Relaxed crystal structures

Ba6SnNb4O18 (R-3m), relaxed in r2SCAN:
{"group": "R-3m", "cell": {"a": 5.816, "c": 42.605}, "sites": [["Ba", "6c", 0, 0, 0.086], ["Ba", "6c", 0, 0, 0.1864], ["Ba", "6c", 0, 0, 0.3614], ["Sn", "3a", 0, 0, 0], ["Nb", "6c", 0, 0, 0.2762], ["Nb", "6c", 0, 0, 0.4492], ["O", "18h", 0.1635, 0.8365, 0.6944], ["O", "18h", 0.1636, 0.8364, 0.2521], ["O", "18h", 0.1634, 0.8366, 0.5313]]}

SnO2 (C2/m), relaxed in r2SCAN:
{"group": "C2/m", "cell": {"a": 33.96, "b": 3.199, "c": 4.782, "beta": 91.08}, "sites": [["Sn", "2a", 0, 0, 0], ["Sn", "4i", 0.5699, 0, 0.5093], ["Sn", "4i", 0.1397, 0, 0.0189], ["Sn", "4i", 0.7095, 0, 0.5301], ["O", "4i", 0.5274, 0, 0.8112], ["O", "4i", 0.0425, 0, 0.3132], ["O", "4i", 0.6124, 0, 0.2075], ["O", "4i", 0.0973, 0, 0.7055], ["O", "4i", 0.6671, 0, 0.8288], ["O", "4i", 0.1827, 0, 0.3259], ["O", "4i", 0.7606, 0, 0.2878]]}

Sn5O8 (P42/m), relaxed in r2SCAN:
{"group": "P4_2/m", "cell": {"a": 10.765, "c": 3.223}, "sites": [["Sn", "4j", 0.2014, 0.8943, 0], ["Sn", "4j", 0.4051, 0.3004, 0], ["Sn", "2c", 0, 0.5, 0], ["O", "4j", 0.3844, 0.9624, 0], ["O", "4j", 0.5849, 0.3644, 0], ["O", "4j", 0.2232, 0.2412, 0], ["O", "4j", 0.1837, 0.5581, 0]]}

Sn4O7 (P42/m), relaxed in r2SCAN:
{"group": "P4_2/m", "cell": {"a": 13.531, "c": 3.212}, "sites": [["Sn", "4j", 0.1274, 0.8764, 0], ["Sn", "4j", 0.3742, 0.1254, 0], ["Sn", "4j", 0.1253, 0.3784, 0], ["Sn", "4j", 0.3754, 0.625, 0], ["O", "4j", 0.282, 0.874, 0], ["O", "4j", 0.5256, 0.1245, 0], ["O", "4j", 0.2225, 0.1248, 0], ["O", "4j", 0.2781, 0.3766, 0], ["O", "4j", 0.9722, 0.3739, 0], ["O", "4j", 0.5284, 0.6248, 0], ["O", "4j", 0.2225, 0.6257, 0]]}

SnO2 (P42/mnm), relaxed in r2SCANh:
{"group": "P4_2/mnm", "cell": {"a": 4.743, "c": 3.188}, "sites": [["Sn", "2a", 0, 0, 0], ["O", "4f", 0.3059, 0.3059, 0]]}

Sn4O7 (P42/m), relaxed in r2SCANh:
{"group": "P4_2/m", "cell": {"a": 13.486, "c": 3.199}, "sites": [["Sn", "4j", 0.1276, 0.8763, 0], ["Sn", "4j", 0.3742, 0.1254, 0], ["Sn", "4j", 0.1254, 0.3785, 0], ["Sn", "4j", 0.3754, 0.625, 0], ["O", "4j", 0.2821, 0.8739, 0], ["O", "4j", 0.5256, 0.1245, 0], ["O", "4j", 0.2226, 0.1251, 0], ["O", "4j", 0.2781, 0.3767, 0], ["O", "4j", 0.9722, 0.374, 0], ["O", "4j", 0.5283, 0.6247, 0], ["O", "4j", 0.2225, 0.6256, 0]]}

Sn3O4 (P42/mbc), relaxed in r2SCAN:
{"group": "P4_2/mbc", "cell": {"a": 8.68, "c": 6.221}, "sites": [["Sn", "4d", 0, 0.5, 0.25], ["Sn", "8h", 0.1482, 0.1657, 0], ["O", "8g", 0.6686, 0.1686, 0.25], ["O", "8h", 0.1002, 0.6245, 0]]}

Nb2O5 (I4/mmm), relaxed in r2SCAN:
{"group": "I4/mmm", "cell": {"a": 20.461, "c": 3.801}, "sites": [["Nb", "8i", 0.1313, 0, 0], ["Nb", "16l", 0.2661, 0.1351, 0], ["Nb", "8i", 0.4002, 0, 0], ["O", "8h", 0.0697, 0.0697, 0], ["O", "8h", 0.2062, 0.2062, 0], ["O", "16l", 0.2098, 0.0694, 0], ["O", "16l", 0.3474, 0.0686, 0], ["O", "8j", 0.3553, 0.5, 0], ["O", "16l", 0.2104, 0.3514, 0], ["O", "8j", 0.0665, 0.5, 0]]}

Sn4O7 (P2/m), relaxed in r2SCAN:
{"group": "P2/m", "cell": {"a": 19.827, "b": 3.212, "c": 9.577, "beta": 104.02}, "sites": [["Sn", "2m", 0.0005, 0, 0.7454], ["Sn", "2m", 0.2537, 0, 0.8747], ["Sn", "2m", 0.2545, 0, 0.3783], ["Sn", "1d", 0.5, 0, 0], ["Sn", "1g", 0.5, 0, 0.5], ["Sn", "2n", 0.1294, 0.5, 0.0642], ["Sn", "2n", 0.1291, 0.5, 0.5628], ["Sn", "2n", 0.3767, 0.5, 0.1877], ["Sn", "2n", 0.3774, 0.5, 0.689], ["O", "2m", 0.0808, 0, 0.636], ["O", "2m", 0.329, 0, 0.7604], ["O", "2m", 0.1779, 0, 0.988], ["O", "2m", 0.3289, 0, 0.2607], ["O", "2m", 0.1765, 0, 0.4878], ["O", "2m", 0.4249, 0, 0.1157], ["O", "2m", 0.4252, 0, 0.6164], ["O", "2n", 0.2066, 0.5, 0.2576], ["O", "2n", 0.205, 0.5, 0.7535], ["O", "2n", 0.0504, 0.5, 0.3769], ["O", "2n", 0.4518, 0.5, 0.3795], ["O", "2n", 0.3016, 0.5, 0.996], ["O", "2n", 0.4521, 0.5, 0.8798], ["O", "2n", 0.302, 0.5, 0.499]]}

Sn5O9 (P2/m), relaxed in r2SCAN:
{"group": "P2/m", "cell": {"a": 24.477, "b": 3.21, "c": 9.561, "beta": 101.29}, "sites": [["Sn", "2m", 0.0004, 0, 0.7458], ["Sn", "2m", 0.2035, 0, 0.8495], ["Sn", "2m", 0.2043, 0, 0.3534], ["Sn", "2m", 0.4014, 0, 0.9512], ["Sn", "2m", 0.4012, 0, 0.4499], ["Sn", "2n", 0.1038, 0.5, 0.0517], ["Sn", "2n", 0.1035, 0.5, 0.55], ["Sn", "2n", 0.3022, 0.5, 0.1502], ["Sn", "2n", 0.303, 0.5, 0.6519], ["Sn", "2n", 0.5002, 0.5, 0.2504], ["O", "2m", 0.0649, 0, 0.6284], ["O", "2m", 0.2642, 0, 0.7283], ["O", "2m", 0.1426, 0, 0.9702], ["O", "2m", 0.2641, 0, 0.2285], ["O", "2m", 0.1415, 0, 0.47], ["O", "2m", 0.3409, 0, 0.0734], ["O", "2m", 0.3412, 0, 0.574], ["O", "2m", 0.4614, 0, 0.8271], ["O", "2m", 0.4616, 0, 0.3272], ["O", "2n", 0.1659, 0.5, 0.2371], ["O", "2n", 0.1646, 0.5, 0.7328], ["O", "2n", 0.0403, 0.5, 0.3719], ["O", "2n", 0.3626, 0.5, 0.3342], ["O", "2n", 0.2419, 0.5, 0.9663], ["O", "2n", 0.363, 0.5, 0.8353], ["O", "2n", 0.2423, 0.5, 0.4696], ["O", "2n", 0.4399, 0.5, 0.0668], ["O", "2n", 0.4397, 0.5, 0.5658]]}

Sn4O7 (P21/c), relaxed in r2SCAN:
{"group": "P2_1/c", "cell": {"a": 21.711, "b": 4.79, "c": 5.746, "beta": 94.83}, "sites": [["Sn", "4e", 0.0612, 0.0001, 0.1755], ["Sn", "4e", 0.1835, -0.0003, 0.5265], ["Sn", "4e", 0.3057, 0.0015, 0.8784], ["Sn", "4e", 0.4294, 0.0019, 0.243], ["O", "4e", 0.0984, 0.307, 0.9774], ["O", "4e", 0.024, 0.693, 0.3737], ["O", "4e", 0.2206, 0.3062, 0.3279], ["O", "4e", 0.1463, 0.6931, 0.7246], ["O", "4e", 0.3432, 0.3021, 0.676], ["O", "4e", 0.2689, 0.6934, 0.0763], ["O", "4e", 0.3927, 0.6818, 0.4284]]}

Sn4O7 (P21/c), relaxed in r2SCAN:
{"group": "P2_1/c", "cell": {"a": 21.411, "b": 4.769, "c": 5.754, "beta": 92.82}, "sites": [["Sn", "4e", 0.061, 0.0002, 0.8449], ["Sn", "4e", 0.1829, -0.0004, 0.1991], ["Sn", "4e", 0.3048, 0.0035, 0.8896], ["Sn", "4e", 0.4285, 0.0046, 0.2505], ["O", "4e", 0.0194, 0.7292, 0.611], ["O", "4e", 0.1026, 0.2711, 0.6263], ["O", "4e", 0.1414, 0.7291, 0.4181], ["O", "4e", 0.2242, 0.2702, 0.4333], ["O", "4e", 0.2642, 0.7257, 0.6583], ["O", "4e", 0.3466, 0.2629, 0.6636], ["O", "4e", 0.3891, 0.7006, 0.4534]]}
